Relaxed structures from a DFT study of an adlayer of atomic B on Ir(111)

They can include metastable forms and reference structures, such as a clean host or a free molecule. Learned potentials proposed many of the starting structures, and made any amorphous part.

A slab (B18Ir96), relaxed in rev-vdW-DF2 with the first 64 atoms held:
114
Lattice="10.9144 0 0 -5.4572 9.4522 0 0 0 27.5" pbc="T T F"
Ir 1.364 0.788 6
Ir 4.093 0.788 6
Ir 6.822 0.788 6
Ir 9.55 0.788 6
Ir 0 3.151 6
Ir 2.729 3.151 6
Ir 5.457 3.151 6
Ir 8.186 3.151 6
Ir -1.364 5.514 6
Ir 1.364 5.514 6
Ir 4.093 5.514 6
Ir 6.822 5.514 6
Ir -2.729 7.877 6
Ir 0 7.877 6
Ir 2.729 7.877 6
Ir 5.457 7.877 6
Ir 0 0 8.228
Ir 2.729 0 8.228
Ir 5.457 0 8.228
Ir 8.186 0 8.228
Ir -1.364 2.363 8.228
Ir 1.364 2.363 8.228
Ir 4.093 2.363 8.228
Ir 6.822 2.363 8.228
Ir -2.729 4.726 8.228
Ir 0 4.726 8.228
Ir 2.729 4.726 8.228
Ir 5.457 4.726 8.228
Ir -4.093 7.089 8.228
Ir -1.364 7.089 8.228
Ir 1.364 7.089 8.228
Ir 4.093 7.089 8.228
Ir 0 1.575 10.456
Ir 2.729 1.575 10.456
Ir 5.457 1.575 10.456
Ir 8.186 1.575 10.456
Ir -1.364 3.938 10.456
Ir 1.364 3.938 10.456
Ir 4.093 3.938 10.456
Ir 6.822 3.938 10.456
Ir -2.729 6.301 10.456
Ir 0 6.301 10.456
Ir 2.729 6.301 10.456
Ir 5.457 6.301 10.456
Ir -4.093 8.665 10.456
Ir -1.364 8.665 10.456
Ir 1.364 8.665 10.456
Ir 4.093 8.665 10.456
Ir 1.364 0.788 12.684
Ir 4.093 0.788 12.684
Ir 6.822 0.788 12.684
Ir 9.55 0.788 12.684
Ir 0 3.151 12.684
Ir 2.729 3.151 12.684
Ir 5.457 3.151 12.684
Ir 8.186 3.151 12.684
Ir -1.364 5.514 12.684
Ir 1.364 5.514 12.684
Ir 4.093 5.514 12.684
Ir 6.822 5.514 12.684
Ir -2.729 7.877 12.684
Ir 0 7.877 12.684
Ir 2.729 7.877 12.684
Ir 5.457 7.877 12.684
Ir 0.019 0.013 14.931
Ir 1.381 2.374 14.918
Ir 4.091 2.364 14.859
Ir 6.826 2.373 14.898
Ir -2.702 4.748 14.901
Ir 0.037 4.748 14.904
Ir 2.733 4.735 14.863
Ir 5.468 4.735 14.905
Ir -4.082 7.104 14.913
Ir -1.354 7.079 14.894
Ir 1.37 7.092 14.931
Ir 4.117 7.096 14.894
Ir -2.74 9.444 14.912
Ir 0.004 9.45 14.87
Ir 2.739 9.446 14.916
Ir -1.333 2.396 14.951
B 8.654 3.518 16.548
Ir 5.371 1.536 17.094
Ir 0.031 1.702 17.14
Ir 4.118 3.892 17.078
Ir 5.432 6.226 17.14
Ir 2.741 6.354 17.145
Ir -1.404 8.573 17.137
Ir 2.674 1.558 17.209
Ir 1.452 3.925 17.186
Ir -2.632 6.138 17.165
Ir 0.058 6.351 17.194
Ir 1.34 8.641 17.241
Ir 4.046 8.595 17.159
Ir 8.234 1.475 17.299
Ir 6.723 3.812 17.613
Ir -4.199 8.613 17.628
B 0.04 4.659 18.391
B 2.807 4.762 18.519
B 10.645 0.188 18.613
B 4.088 0.914 18.638
B 6.678 1.944 18.644
Ir -1.657 3.658 18.612
B 6.845 6.766 18.582
B -2.719 9.401 18.767
B 5.734 0.348 18.917
B 9.866 1.721 18.941
B 4.361 5.065 18.939
B 7.715 5.19 19
B -1.31 5.749 18.964
B 9 0.155 19.063
B 7.395 0.331 19.086
B 5.962 5.345 19.102
B -1.075 7.338 19.067
B -1.181 8.923 19.424

A slab (B18Ir96), relaxed in rev-vdW-DF2 with the first 64 atoms held:
114
Lattice="10.9144 0 0 -5.4572 9.4522 0 0 0 27.5" pbc="T T F"
Ir 1.364 0.788 6
Ir 4.093 0.788 6
Ir 6.822 0.788 6
Ir 9.55 0.788 6
Ir 0 3.151 6
Ir 2.729 3.151 6
Ir 5.457 3.151 6
Ir 8.186 3.151 6
Ir -1.364 5.514 6
Ir 1.364 5.514 6
Ir 4.093 5.514 6
Ir 6.822 5.514 6
Ir -2.729 7.877 6
Ir 0 7.877 6
Ir 2.729 7.877 6
Ir 5.457 7.877 6
Ir 0 0 8.228
Ir 2.729 0 8.228
Ir 5.457 0 8.228
Ir 8.186 0 8.228
Ir -1.364 2.363 8.228
Ir 1.364 2.363 8.228
Ir 4.093 2.363 8.228
Ir 6.822 2.363 8.228
Ir -2.729 4.726 8.228
Ir 0 4.726 8.228
Ir 2.729 4.726 8.228
Ir 5.457 4.726 8.228
Ir -4.093 7.089 8.228
Ir -1.364 7.089 8.228
Ir 1.364 7.089 8.228
Ir 4.093 7.089 8.228
Ir 0 1.575 10.456
Ir 2.729 1.575 10.456
Ir 5.457 1.575 10.456
Ir 8.186 1.575 10.456
Ir -1.364 3.938 10.456
Ir 1.364 3.938 10.456
Ir 4.093 3.938 10.456
Ir 6.822 3.938 10.456
Ir -2.729 6.301 10.456
Ir 0 6.301 10.456
Ir 2.729 6.301 10.456
Ir 5.457 6.301 10.456
Ir -4.093 8.665 10.456
Ir -1.364 8.665 10.456
Ir 1.364 8.665 10.456
Ir 4.093 8.665 10.456
Ir 1.364 0.788 12.684
Ir 4.093 0.788 12.684
Ir 6.822 0.788 12.684
Ir 9.55 0.788 12.684
Ir 0 3.151 12.684
Ir 2.729 3.151 12.684
Ir 5.457 3.151 12.684
Ir 8.186 3.151 12.684
Ir -1.364 5.514 12.684
Ir 1.364 5.514 12.684
Ir 4.093 5.514 12.684
Ir 6.822 5.514 12.684
Ir -2.729 7.877 12.684
Ir 0 7.877 12.684
Ir 2.729 7.877 12.684
Ir 5.457 7.877 12.684
Ir 4.104 2.347 14.88
Ir 6.815 2.346 14.912
Ir -1.326 2.377 14.893
Ir 1.379 2.372 14.92
Ir 2.739 4.733 14.86
Ir 5.471 4.739 14.9
Ir 0.029 4.752 14.888
Ir -4.073 7.098 14.907
Ir -1.353 7.08 14.915
Ir 1.382 7.07 14.873
Ir 4.127 7.081 14.892
Ir -2.742 9.445 14.897
Ir -0.011 9.441 14.908
Ir 2.724 9.443 14.898
Ir 0.017 0.007 14.96
Ir -2.693 4.741 14.956
B 8.79 3.431 16.547
Ir 2.667 1.644 17.147
Ir -0.078 1.808 17.146
Ir 4.116 3.932 17.095
Ir 0.05 6.31 17.11
Ir 2.733 6.361 17.125
Ir 1.308 8.612 17.144
Ir 3.962 8.621 17.127
Ir 5.454 1.607 17.204
Ir 1.447 3.945 17.16
Ir 6.717 3.929 17.231
Ir 5.493 6.346 17.174
Ir -1.415 8.611 17.17
Ir 8.103 1.482 17.323
Ir -2.599 6.148 17.303
Ir -4.343 8.834 17.537
B 0.063 4.601 18.408
B 2.745 4.788 18.523
B 10.451 0.275 18.579
B 4.099 0.987 18.645
Ir -1.753 3.716 18.597
B 2.604 0.232 18.713
B 6.91 6.718 18.811
B 9.629 1.748 18.928
B 7.511 4.931 18.937
B 5.556 0.161 18.998
B 8.783 0.181 19.011
B 4.279 5.049 18.963
B -1.016 5.734 18.984
B 7.173 0.043 19.085
B 5.874 5.313 19.062
B -1.414 7.26 19.148
B -3.022 8.035 19.121
B -1.491 8.895 19.415

A slab (B18Ir96), relaxed in rev-vdW-DF2 with the first 64 atoms held:
114
Lattice="10.9144 0 0 -5.4572 9.4522 0 0 0 27.5" pbc="T T F"
Ir 1.364 0.788 6
Ir 4.093 0.788 6
Ir 6.822 0.788 6
Ir 9.55 0.788 6
Ir 0 3.151 6
Ir 2.729 3.151 6
Ir 5.457 3.151 6
Ir 8.186 3.151 6
Ir -1.364 5.514 6
Ir 1.364 5.514 6
Ir 4.093 5.514 6
Ir 6.822 5.514 6
Ir -2.729 7.877 6
Ir 0 7.877 6
Ir 2.729 7.877 6
Ir 5.457 7.877 6
Ir 0 0 8.228
Ir 2.729 0 8.228
Ir 5.457 0 8.228
Ir 8.186 0 8.228
Ir -1.364 2.363 8.228
Ir 1.364 2.363 8.228
Ir 4.093 2.363 8.228
Ir 6.822 2.363 8.228
Ir -2.729 4.726 8.228
Ir 0 4.726 8.228
Ir 2.729 4.726 8.228
Ir 5.457 4.726 8.228
Ir -4.093 7.089 8.228
Ir -1.364 7.089 8.228
Ir 1.364 7.089 8.228
Ir 4.093 7.089 8.228
Ir 0 1.575 10.456
Ir 2.729 1.575 10.456
Ir 5.457 1.575 10.456
Ir 8.186 1.575 10.456
Ir -1.364 3.938 10.456
Ir 1.364 3.938 10.456
Ir 4.093 3.938 10.456
Ir 6.822 3.938 10.456
Ir -2.729 6.301 10.456
Ir 0 6.301 10.456
Ir 2.729 6.301 10.456
Ir 5.457 6.301 10.456
Ir -4.093 8.665 10.456
Ir -1.364 8.665 10.456
Ir 1.364 8.665 10.456
Ir 4.093 8.665 10.456
Ir 1.364 0.788 12.684
Ir 4.093 0.788 12.684
Ir 6.822 0.788 12.684
Ir 9.55 0.788 12.684
Ir 0 3.151 12.684
Ir 2.729 3.151 12.684
Ir 5.457 3.151 12.684
Ir 8.186 3.151 12.684
Ir -1.364 5.514 12.684
Ir 1.364 5.514 12.684
Ir 4.093 5.514 12.684
Ir 6.822 5.514 12.684
Ir -2.729 7.877 12.684
Ir 0 7.877 12.684
Ir 2.729 7.877 12.684
Ir 5.457 7.877 12.684
Ir 5.459 0.002 14.884
Ir -1.345 2.37 14.884
Ir 1.396 2.368 14.858
Ir 4.098 2.379 14.895
Ir 6.823 2.382 14.917
Ir 0.007 4.723 14.949
Ir 2.724 4.739 14.876
Ir 5.447 4.749 14.904
Ir -2.745 4.756 14.89
Ir -1.38 7.061 14.893
Ir 1.33 7.085 14.942
Ir 4.115 7.102 14.897
Ir 6.805 7.111 14.902
Ir -2.733 9.438 14.899
Ir 2.723 9.441 14.912
Ir -5.448 9.451 14.914
B 7.74 3.543 16.516
Ir 0.086 1.637 17.034
Ir 4.118 3.914 17.125
Ir -2.747 6.208 17.124
Ir 2.741 6.337 17.116
Ir -1.374 8.552 17.114
Ir 2.738 1.568 17.183
Ir 5.439 1.59 17.174
Ir 1.465 3.895 17.185
Ir 5.415 6.269 17.195
Ir 1.342 8.632 17.219
Ir 4.031 8.624 17.157
Ir 8.153 1.515 17.31
Ir 0.05 6.246 17.525
Ir -4.175 8.69 17.497
Ir -1.337 3.843 17.662
Ir 6.727 3.83 18.345
B 10.648 0.274 18.573
B 4.133 0.872 18.644
B 1.543 5.448 18.646
B 6.813 6.978 18.607
B -1.102 1.938 18.652
B -2.695 9.389 18.705
B 3.043 4.862 18.787
B 5.759 0.254 18.92
B 6.668 1.866 18.891
B -1.49 5.585 18.887
B 4.72 4.833 18.963
B -0.992 7.257 19.037
B 7.437 0.264 19.092
B 9.051 0.314 19.075
B -3.13 5.562 19.189
B 6.084 5.635 19.325
B -1.195 8.842 19.4

A slab (B22Ir96), relaxed in rev-vdW-DF2 with the first 64 atoms held:
118
Lattice="10.9144 0 0 -5.4572 9.4522 0 0 0 27.5" pbc="T T F"
Ir 1.364 0.788 6
Ir 4.093 0.788 6
Ir 6.822 0.788 6
Ir 9.55 0.788 6
Ir 0 3.151 6
Ir 2.729 3.151 6
Ir 5.457 3.151 6
Ir 8.186 3.151 6
Ir -1.364 5.514 6
Ir 1.364 5.514 6
Ir 4.093 5.514 6
Ir 6.822 5.514 6
Ir -2.729 7.877 6
Ir 0 7.877 6
Ir 2.729 7.877 6
Ir 5.457 7.877 6
Ir 0 0 8.228
Ir 2.729 0 8.228
Ir 5.457 0 8.228
Ir 8.186 0 8.228
Ir -1.364 2.363 8.228
Ir 1.364 2.363 8.228
Ir 4.093 2.363 8.228
Ir 6.822 2.363 8.228
Ir -2.729 4.726 8.228
Ir 0 4.726 8.228
Ir 2.729 4.726 8.228
Ir 5.457 4.726 8.228
Ir -4.093 7.089 8.228
Ir -1.364 7.089 8.228
Ir 1.364 7.089 8.228
Ir 4.093 7.089 8.228
Ir 0 1.575 10.456
Ir 2.729 1.575 10.456
Ir 5.457 1.575 10.456
Ir 8.186 1.575 10.456
Ir -1.364 3.938 10.456
Ir 1.364 3.938 10.456
Ir 4.093 3.938 10.456
Ir 6.822 3.938 10.456
Ir -2.729 6.301 10.456
Ir 0 6.301 10.456
Ir 2.729 6.301 10.456
Ir 5.457 6.301 10.456
Ir -4.093 8.665 10.456
Ir -1.364 8.665 10.456
Ir 1.364 8.665 10.456
Ir 4.093 8.665 10.456
Ir 1.364 0.788 12.684
Ir 4.093 0.788 12.684
Ir 6.822 0.788 12.684
Ir 9.55 0.788 12.684
Ir 0 3.151 12.684
Ir 2.729 3.151 12.684
Ir 5.457 3.151 12.684
Ir 8.186 3.151 12.684
Ir -1.364 5.514 12.684
Ir 1.364 5.514 12.684
Ir 4.093 5.514 12.684
Ir 6.822 5.514 12.684
Ir -2.729 7.877 12.684
Ir 0 7.877 12.684
Ir 2.729 7.877 12.684
Ir 5.457 7.877 12.684
Ir -0.005 0.008 14.866
Ir 2.72 0.003 14.882
Ir -1.335 2.346 14.913
Ir 4.112 2.348 14.88
Ir 1.387 2.381 14.911
Ir -2.706 4.727 14.932
Ir -0.001 4.742 14.891
Ir 2.732 4.725 14.888
Ir 5.472 4.753 14.861
Ir -1.366 7.063 14.884
Ir 4.09 7.078 14.917
Ir 6.813 7.094 14.916
Ir 0.002 9.438 14.894
Ir 2.718 9.431 14.893
Ir 6.833 2.351 14.961
Ir 1.355 7.062 14.956
B 8.423 2.837 16.521
Ir 0.036 1.582 17.049
Ir 4.188 3.927 17.048
Ir 5.447 1.526 17.137
Ir -1.387 8.631 17.092
Ir 4.008 8.658 17.11
Ir 1.352 3.918 17.154
Ir 5.464 6.302 17.162
Ir -2.783 6.356 17.238
Ir 1.291 8.591 17.231
Ir -4.197 8.686 17.247
Ir 6.811 3.958 17.301
Ir -0.065 6.223 17.267
Ir 2.732 6.227 17.439
Ir 2.766 1.643 17.467
Ir -1.303 3.616 18.33
Ir 7.829 1.624 18.4
B 10.72 0.112 18.542
B 2.878 3.37 18.564
B 2.749 7.892 18.634
B -2.861 9.445 18.679
B 4.258 0.569 18.831
B 9.924 1.602 18.886
B -1.399 6.997 18.885
B 5.966 0.521 18.983
B 0.498 4.801 19.014
B 3.759 4.891 18.952
B -3.327 7.786 19.047
B 9.071 0 19.096
B 2.096 4.843 19.076
B -2.598 5.215 19.113
B 5.348 5.225 19.072
B 6.814 6.318 19.07
B 7.659 3.41 19.328
B -0.928 5.475 19.322
B 1.891 9.168 19.313
B -1.733 8.504 19.404
B 6.792 4.719 19.685

A slab (B22Ir96), relaxed in rev-vdW-DF2 with the first 64 atoms held:
118
Lattice="10.9144 0 0 -5.4572 9.4522 0 0 0 27.5" pbc="T T F"
Ir 1.364 0.788 6
Ir 4.093 0.788 6
Ir 6.822 0.788 6
Ir 9.55 0.788 6
Ir 0 3.151 6
Ir 2.729 3.151 6
Ir 5.457 3.151 6
Ir 8.186 3.151 6
Ir -1.364 5.514 6
Ir 1.364 5.514 6
Ir 4.093 5.514 6
Ir 6.822 5.514 6
Ir -2.729 7.877 6
Ir 0 7.877 6
Ir 2.729 7.877 6
Ir 5.457 7.877 6
Ir 0 0 8.228
Ir 2.729 0 8.228
Ir 5.457 0 8.228
Ir 8.186 0 8.228
Ir -1.364 2.363 8.228
Ir 1.364 2.363 8.228
Ir 4.093 2.363 8.228
Ir 6.822 2.363 8.228
Ir -2.729 4.726 8.228
Ir 0 4.726 8.228
Ir 2.729 4.726 8.228
Ir 5.457 4.726 8.228
Ir -4.093 7.089 8.228
Ir -1.364 7.089 8.228
Ir 1.364 7.089 8.228
Ir 4.093 7.089 8.228
Ir 0 1.575 10.456
Ir 2.729 1.575 10.456
Ir 5.457 1.575 10.456
Ir 8.186 1.575 10.456
Ir -1.364 3.938 10.456
Ir 1.364 3.938 10.456
Ir 4.093 3.938 10.456
Ir 6.822 3.938 10.456
Ir -2.729 6.301 10.456
Ir 0 6.301 10.456
Ir 2.729 6.301 10.456
Ir 5.457 6.301 10.456
Ir -4.093 8.665 10.456
Ir -1.364 8.665 10.456
Ir 1.364 8.665 10.456
Ir 4.093 8.665 10.456
Ir 1.364 0.788 12.684
Ir 4.093 0.788 12.684
Ir 6.822 0.788 12.684
Ir 9.55 0.788 12.684
Ir 0 3.151 12.684
Ir 2.729 3.151 12.684
Ir 5.457 3.151 12.684
Ir 8.186 3.151 12.684
Ir -1.364 5.514 12.684
Ir 1.364 5.514 12.684
Ir 4.093 5.514 12.684
Ir 6.822 5.514 12.684
Ir -2.729 7.877 12.684
Ir 0 7.877 12.684
Ir 2.729 7.877 12.684
Ir 5.457 7.877 12.684
Ir -0.002 4.748 14.844
Ir 2.724 0.001 14.885
Ir 5.467 0.008 14.889
Ir -1.345 2.373 14.881
Ir 1.36 2.37 14.883
Ir 4.087 2.373 14.941
Ir 6.823 2.377 14.908
Ir 2.722 4.715 14.934
Ir 5.448 4.743 14.895
Ir 8.177 4.707 14.867
Ir -1.368 7.085 14.88
Ir 1.378 7.101 14.91
Ir 6.811 7.064 14.87
Ir 2.739 9.449 14.941
Ir 5.458 9.432 14.926
Ir 4.083 7.082 15
B 8.155 3.668 16.644
Ir -2.669 6.166 17.048
Ir 0.084 1.488 17.134
Ir 5.478 1.523 17.136
Ir 1.125 3.886 17.101
Ir -0.034 6.307 17.099
Ir -1.341 8.644 17.059
Ir 8.251 1.584 17.227
Ir 4.285 3.857 17.189
Ir 5.467 6.263 17.218
Ir -4.003 8.599 17.208
Ir 2.79 6.214 17.34
Ir 1.405 8.634 17.259
Ir 4.157 8.63 17.314
Ir 2.769 1.593 17.391
Ir -1.327 3.834 18.299
B 2.624 3.376 18.405
Ir 6.849 3.748 18.367
B -3.92 6.963 18.488
B 1.295 6.81 18.68
B 9.709 1.904 18.808
B -2.448 9.418 18.849
B 5.761 0.384 18.934
B 6.776 1.757 18.88
B 1.806 4.897 18.912
B 1.369 0.363 18.964
B 10.636 0.412 18.994
B 3.441 4.793 19.017
B 8.926 0.33 19.065
B 5.022 4.871 19.052
B 0.188 5.235 19.07
B -2.907 5.566 19.175
B -0.963 8.674 19.239
B 6.355 5.67 19.334
B -0.362 7.022 19.282
B 7.352 0.1 19.549
B -1.348 5.64 19.543
B 0.787 8.302 19.5

A slab (B22Ir96), relaxed in rev-vdW-DF2 with the first 64 atoms held:
118
Lattice="10.9144 0 0 -5.4572 9.4522 0 0 0 27.5" pbc="T T F"
Ir 1.364 0.788 6
Ir 4.093 0.788 6
Ir 6.822 0.788 6
Ir 9.55 0.788 6
Ir 0 3.151 6
Ir 2.729 3.151 6
Ir 5.457 3.151 6
Ir 8.186 3.151 6
Ir -1.364 5.514 6
Ir 1.364 5.514 6
Ir 4.093 5.514 6
Ir 6.822 5.514 6
Ir -2.729 7.877 6
Ir 0 7.877 6
Ir 2.729 7.877 6
Ir 5.457 7.877 6
Ir 0 0 8.228
Ir 2.729 0 8.228
Ir 5.457 0 8.228
Ir 8.186 0 8.228
Ir -1.364 2.363 8.228
Ir 1.364 2.363 8.228
Ir 4.093 2.363 8.228
Ir 6.822 2.363 8.228
Ir -2.729 4.726 8.228
Ir 0 4.726 8.228
Ir 2.729 4.726 8.228
Ir 5.457 4.726 8.228
Ir -4.093 7.089 8.228
Ir -1.364 7.089 8.228
Ir 1.364 7.089 8.228
Ir 4.093 7.089 8.228
Ir 0 1.575 10.456
Ir 2.729 1.575 10.456
Ir 5.457 1.575 10.456
Ir 8.186 1.575 10.456
Ir -1.364 3.938 10.456
Ir 1.364 3.938 10.456
Ir 4.093 3.938 10.456
Ir 6.822 3.938 10.456
Ir -2.729 6.301 10.456
Ir 0 6.301 10.456
Ir 2.729 6.301 10.456
Ir 5.457 6.301 10.456
Ir -4.093 8.665 10.456
Ir -1.364 8.665 10.456
Ir 1.364 8.665 10.456
Ir 4.093 8.665 10.456
Ir 1.364 0.788 12.684
Ir 4.093 0.788 12.684
Ir 6.822 0.788 12.684
Ir 9.55 0.788 12.684
Ir 0 3.151 12.684
Ir 2.729 3.151 12.684
Ir 5.457 3.151 12.684
Ir 8.186 3.151 12.684
Ir -1.364 5.514 12.684
Ir 1.364 5.514 12.684
Ir 4.093 5.514 12.684
Ir 6.822 5.514 12.684
Ir -2.729 7.877 12.684
Ir 0 7.877 12.684
Ir 2.729 7.877 12.684
Ir 5.457 7.877 12.684
Ir 0.013 0.007 14.867
Ir 2.73 0.004 14.874
Ir 5.448 0.009 14.86
Ir -1.354 2.373 14.936
Ir 1.369 2.38 14.918
Ir 4.105 2.388 14.894
Ir 6.823 2.381 14.923
Ir -2.727 4.747 14.937
Ir 2.726 4.726 14.935
Ir -0.003 4.752 14.858
Ir 5.46 4.752 14.859
Ir -4.075 7.066 14.884
Ir -1.376 7.061 14.882
Ir 2.729 9.434 14.89
Ir 1.356 7.076 14.965
Ir 4.1 7.073 14.962
B 8.213 3.44 16.514
Ir 0.052 1.511 17.127
Ir 5.46 1.547 17.139
Ir 1.122 3.924 17.135
Ir 4.316 3.947 17.124
Ir -1.385 8.648 17.085
Ir -4.073 8.679 17.08
Ir -0.027 6.33 17.194
Ir 5.487 6.326 17.18
Ir 1.32 8.603 17.192
Ir 4.173 8.619 17.184
Ir 2.696 1.684 17.332
Ir -2.726 6.305 17.344
Ir 8.195 1.448 17.361
Ir 2.731 6.254 17.487
Ir -1.384 3.683 18.308
Ir 6.835 3.687 18.313
B 2.719 3.431 18.383
B 4.097 0.843 18.628
B 2.756 8.014 18.599
B -4.221 7.32 18.793
B 6.666 1.763 18.898
B 9.809 1.751 18.866
B 0.308 4.905 18.909
B 5.147 4.902 18.892
B -1.295 7.27 18.86
B 2.636 0.175 19.019
B 5.691 0.256 18.974
B 10.727 0.281 18.987
B 3.551 4.846 19.024
B 1.904 4.855 19.021
B 7.359 0.107 19.058
B 9.037 0.112 19.052
B 6.648 5.692 19.131
B -1.175 5.651 19.206
B -2.727 5.02 19.307
B -4.251 8.901 19.338
B -1.225 8.842 19.367

A slab (B22Ir96), relaxed in rev-vdW-DF2 with the first 64 atoms held:
118
Lattice="10.9144 0 0 -5.4572 9.4522 0 0 0 27.5" pbc="T T F"
Ir 1.364 0.788 6
Ir 4.093 0.788 6
Ir 6.822 0.788 6
Ir 9.55 0.788 6
Ir 0 3.151 6
Ir 2.729 3.151 6
Ir 5.457 3.151 6
Ir 8.186 3.151 6
Ir -1.364 5.514 6
Ir 1.364 5.514 6
Ir 4.093 5.514 6
Ir 6.822 5.514 6
Ir -2.729 7.877 6
Ir 0 7.877 6
Ir 2.729 7.877 6
Ir 5.457 7.877 6
Ir 0 0 8.228
Ir 2.729 0 8.228
Ir 5.457 0 8.228
Ir 8.186 0 8.228
Ir -1.364 2.363 8.228
Ir 1.364 2.363 8.228
Ir 4.093 2.363 8.228
Ir 6.822 2.363 8.228
Ir -2.729 4.726 8.228
Ir 0 4.726 8.228
Ir 2.729 4.726 8.228
Ir 5.457 4.726 8.228
Ir -4.093 7.089 8.228
Ir -1.364 7.089 8.228
Ir 1.364 7.089 8.228
Ir 4.093 7.089 8.228
Ir 0 1.575 10.456
Ir 2.729 1.575 10.456
Ir 5.457 1.575 10.456
Ir 8.186 1.575 10.456
Ir -1.364 3.938 10.456
Ir 1.364 3.938 10.456
Ir 4.093 3.938 10.456
Ir 6.822 3.938 10.456
Ir -2.729 6.301 10.456
Ir 0 6.301 10.456
Ir 2.729 6.301 10.456
Ir 5.457 6.301 10.456
Ir -4.093 8.665 10.456
Ir -1.364 8.665 10.456
Ir 1.364 8.665 10.456
Ir 4.093 8.665 10.456
Ir 1.364 0.788 12.684
Ir 4.093 0.788 12.684
Ir 6.822 0.788 12.684
Ir 9.55 0.788 12.684
Ir 0 3.151 12.684
Ir 2.729 3.151 12.684
Ir 5.457 3.151 12.684
Ir 8.186 3.151 12.684
Ir -1.364 5.514 12.684
Ir 1.364 5.514 12.684
Ir 4.093 5.514 12.684
Ir 6.822 5.514 12.684
Ir -2.729 7.877 12.684
Ir 0 7.877 12.684
Ir 2.729 7.877 12.684
Ir 5.457 7.877 12.684
Ir 2.756 0.017 14.91
Ir 5.449 0.021 14.912
Ir 8.179 0.014 14.875
Ir 1.377 2.375 14.867
Ir 4.106 2.364 14.869
Ir 9.535 2.366 14.868
Ir 0 4.724 14.896
Ir 2.723 4.729 14.902
Ir 5.472 4.733 14.893
Ir 8.175 4.707 14.892
Ir -1.355 7.097 14.907
Ir 1.35 7.069 14.89
Ir 4.103 7.095 14.921
Ir 6.805 7.092 14.888
Ir 5.463 9.438 14.873
Ir 6.822 2.374 14.995
Ir 0.037 1.503 17.021
Ir -2.714 6.301 17.031
Ir 1.319 8.605 17.032
Ir 4.112 3.971 17.053
Ir 2.77 1.523 17.186
Ir 8.141 1.534 17.24
Ir -1.331 3.859 17.213
Ir 2.782 6.291 17.204
Ir -4.022 8.68 17.172
Ir 4.1 8.657 17.233
Ir 1.426 3.928 17.298
Ir -1.365 8.614 17.404
Ir 5.446 1.492 17.502
Ir 6.847 3.948 17.509
Ir 0.012 6.251 17.457
Ir 5.49 6.391 17.45
B 1.439 2.203 18.574
B 9.554 2.163 18.561
B -2.562 4.892 18.582
B 2.581 9.412 18.556
B 3.85 2.406 18.69
B 5.317 4.843 18.732
B 5.381 3.146 18.846
B 0.156 9.23 18.753
B -5.391 9.383 18.801
B 0.02 3.331 18.928
B 2.581 4.949 18.944
B -1.738 6.511 18.907
B -2.87 7.706 18.884
B 1.662 6.609 18.998
B -0.883 4.997 19.053
B 0.837 5.038 19.098
B 4.731 7.686 19.133
B -4.515 7.832 19.087
B 3.083 7.772 19.13
B 0.046 1.584 19.296
B 3.95 4.005 19.334
B 1.466 8.349 19.323
